Relaxed structures: Pm-3m ScRh3(111) on Fm-3m Cu(111)

3 cells of ScRh3(111) on 13 of Cu(111), with [11-2] along [3-41]; the film is strained by −4.5% and −4.5% in the plane and +2.8% along its normal. The learned potential PET-MAD placed the film on the substrate, for up to three pairs of terminations. DFT then relaxed up to 6 Å on each side of the interface, with the rest of the substrate held and the rest of the film rigid, and the same atoms of each slab alone.

The interface (78 Cu, 54 Rh and 18 Sc atoms), relaxed in r2SCAN+rVV10:
150
Lattice="-2.5239 8.7432 0 -6.3098 -6.5574 0 0 0 38.4" pbc="T T F"
Cu -6.309 -3.648 7.162
Cu -3.785 -3.648 7.162
Cu -7.571 -1.462 7.162
Cu -5.047 -1.462 7.162
Cu -2.523 -1.462 7.162
Cu -6.309 0.724 7.162
Cu -3.785 0.724 7.162
Cu -1.261 0.724 7.162
Cu -7.571 2.909 7.162
Cu -5.047 2.909 7.162
Cu -2.523 2.909 7.162
Cu -3.785 5.095 7.162
Cu -2.523 7.281 7.162
Cu -6.31 -5.106 9.189
Cu -5.048 -2.92 9.189
Cu -6.31 -0.734 9.189
Cu -3.786 -0.734 9.189
Cu -1.262 -0.734 9.189
Cu -7.572 1.452 9.189
Cu -5.048 1.452 9.189
Cu -2.524 1.452 9.189
Cu -6.31 3.638 9.189
Cu -3.786 3.638 9.189
Cu -1.262 3.638 9.189
Cu -5.048 5.823 9.189
Cu -2.524 5.823 9.189
Cu -5.043 -4.369 11.222
Cu -6.305 -2.184 11.222
Cu -3.781 -2.184 11.222
Cu -7.567 0.002 11.222
Cu -5.043 0.002 11.222
Cu -2.519 0.002 11.222
Cu -8.829 2.188 11.222
Cu -6.305 2.188 11.222
Cu -3.781 2.188 11.222
Cu -1.257 2.188 11.222
Cu -5.043 4.374 11.222
Cu -2.519 4.374 11.222
Cu -3.781 6.559 11.222
Cu -6.305 -3.644 13.282
Cu -3.789 -3.625 13.267
Cu -7.57 -1.458 13.268
Cu -5.053 -1.443 13.274
Cu -2.528 -1.431 13.276
Cu -6.333 0.734 13.273
Cu -3.8 0.745 13.268
Cu -1.262 0.742 13.285
Cu -7.58 2.916 13.289
Cu -5.058 2.925 13.258
Cu -2.526 2.926 13.266
Cu -3.791 5.112 13.261
Cu -2.539 7.293 13.285
Cu -5.038 -2.878 15.322
Cu -6.325 -0.723 15.328
Cu -3.801 -0.68 15.321
Cu -5.108 1.476 15.294
Cu -2.55 1.477 15.305
Cu -1.25 3.63 15.319
Cu -6.318 3.691 15.301
Cu -3.804 3.658 15.294
Cu -2.509 5.811 15.301
Cu -5.034 5.878 15.302
Cu -6.298 -5.09 15.372
Cu -1.271 -0.684 15.359
Cu -7.615 1.451 15.362
Cu -3.725 -2.1 17.344
Cu -3.917 2.177 17.293
Cu -6.389 2.314 17.332
Cu -2.508 4.266 17.336
Cu -5.025 4.472 17.34
Cu -3.651 6.555 17.324
Cu -5.038 -4.255 17.402
Cu -6.294 -2.193 17.381
Cu -7.54 -0.046 17.443
Cu -5.106 0.024 17.378
Cu -2.548 0.013 17.422
Cu -1.336 2.117 17.373
Cu -6.307 -6.524 17.483
Rh -4.551 -2.831 19.596
Rh -3.874 -0.258 19.611
Rh -3.189 2.343 19.622
Rh -7.659 3.346 19.628
Rh -6.41 -0.945 19.654
Rh -1.349 0.512 19.67
Rh -8.336 0.872 19.657
Rh -2.65 4.934 19.696
Sc -7.023 -3.478 19.768
Sc -2.064 -2.065 19.753
Sc -5.712 1.544 19.761
Rh -5.162 4.092 19.788
Sc -2.846 0.855 21.924
Rh -6.632 -4.972 21.973
Sc -4.12 -4.248 21.956
Rh -5.997 -2.417 21.989
Rh -3.487 -1.696 21.973
Rh -0.956 -0.973 21.969
Sc -7.885 -0.599 21.967
Rh -5.358 0.12 21.997
Rh -7.254 1.94 21.962
Rh -4.73 2.667 22.011
Rh -2.215 3.413 21.98
Rh -4.111 5.228 21.989
Sc -6.205 -6.436 24.262
Rh -5.573 -3.886 24.264
Rh -3.057 -3.16 24.259
Rh -7.469 -2.056 24.268
Sc -4.942 -1.336 24.286
Rh -2.423 -0.597 24.257
Rh -6.842 0.483 24.268
Rh -4.307 1.213 24.269
Rh -1.797 1.938 24.255
Rh -6.208 3.044 24.271
Sc -3.68 3.767 24.284
Rh -3.049 6.317 24.264
Rh -5.154 -5.343 26.581
Sc -7.047 -3.522 26.581
Rh -4.523 -2.794 26.579
Sc -1.999 -2.064 26.581
Rh -6.416 -0.971 26.581
Rh -3.892 -0.243 26.581
Rh -1.368 0.486 26.581
Rh -8.309 0.849 26.579
Sc -5.785 1.579 26.581
Rh -3.261 2.306 26.579
Rh -5.154 4.129 26.581
Rh -2.63 4.857 26.581
Sc -4.103 -4.247 28.832
Sc -7.889 -0.604 28.832
Sc -2.841 0.853 28.832
Rh -6.624 -4.986 28.875
Rh -5.991 -2.422 28.874
Rh -3.478 -1.698 28.872
Rh -0.943 -0.965 28.874
Rh -5.362 0.114 28.875
Rh -7.264 1.945 28.872
Rh -4.729 2.678 28.874
Rh -2.217 3.402 28.872
Rh -4.1 5.215 28.875
Rh -5.566 -3.886 31.108
Rh -3.056 -3.159 31.108
Rh -7.47 -2.051 31.102
Rh -2.422 -0.594 31.102
Rh -6.842 0.483 31.108
Rh -4.304 1.214 31.108
Rh -1.794 1.941 31.108
Rh -6.208 3.049 31.102
Rh -3.042 6.314 31.108
Sc -6.205 -6.433 31.277
Sc -4.943 -1.333 31.277
Sc -3.681 3.767 31.277

The strained slab of Pm-3m ScRh3(111) alone (54 Rh and 18 Sc atoms), relaxed in r2SCAN+rVV10:
72
Lattice="-2.5239 8.7432 0 -6.3098 -6.5574 0 0 0 25.6" pbc="T T F"
Sc -7.051 -3.527 6.923
Sc -2.003 -2.07 6.923
Sc -5.788 1.573 6.923
Rh -5.162 -5.34 7.118
Rh -4.534 -2.804 7.119
Rh -6.452 -0.969 7.112
Rh -3.9 -0.24 7.118
Rh -1.404 0.488 7.112
Rh -8.32 0.839 7.119
Rh -3.272 2.296 7.119
Rh -5.19 4.131 7.112
Rh -2.638 4.86 7.118
Rh -6.63 -4.972 9.331
Rh -6.005 -2.446 9.331
Rh -3.462 -1.709 9.336
Rh -0.957 -0.989 9.331
Rh -5.368 0.128 9.331
Rh -7.248 1.934 9.336
Rh -4.743 2.654 9.331
Rh -2.2 3.391 9.336
Rh -4.106 5.229 9.331
Sc -4.105 -4.256 9.397
Sc -7.891 -0.613 9.397
Sc -2.843 0.844 9.397
Sc -6.214 -6.44 11.636
Rh -5.588 -3.889 11.636
Rh -3.062 -3.162 11.635
Rh -7.479 -2.067 11.636
Sc -4.952 -1.34 11.636
Rh -2.431 -0.61 11.636
Rh -6.848 0.481 11.635
Rh -4.326 1.211 11.636
Rh -1.801 1.938 11.635
Rh -6.217 3.033 11.636
Sc -3.69 3.76 11.636
Rh -3.064 6.311 11.636
Rh -5.162 -5.347 13.949
Sc -7.055 -3.525 13.949
Rh -4.531 -2.798 13.947
Sc -2.007 -2.068 13.949
Rh -6.424 -0.975 13.949
Rh -3.9 -0.247 13.949
Rh -1.377 0.482 13.949
Rh -8.317 0.845 13.947
Sc -5.793 1.575 13.949
Rh -3.269 2.302 13.947
Rh -5.162 4.125 13.949
Rh -2.638 4.853 13.949
Rh -6.632 -4.99 16.243
Sc -4.111 -4.251 16.2
Rh -5.999 -2.426 16.242
Rh -3.487 -1.702 16.241
Rh -0.951 -0.969 16.242
Sc -7.897 -0.608 16.2
Rh -5.37 0.11 16.243
Sc -2.849 0.849 16.2
Rh -7.272 1.941 16.241
Rh -4.737 2.674 16.242
Rh -2.225 3.398 16.241
Rh -4.108 5.211 16.243
Rh -5.574 -3.89 18.476
Rh -3.064 -3.163 18.476
Rh -7.478 -2.055 18.47
Rh -2.43 -0.598 18.47
Rh -6.85 0.479 18.476
Rh -4.312 1.21 18.476
Rh -1.802 1.937 18.476
Rh -6.216 3.045 18.47
Rh -3.05 6.31 18.476
Sc -6.213 -6.437 18.645
Sc -4.951 -1.337 18.645
Sc -3.689 3.763 18.645
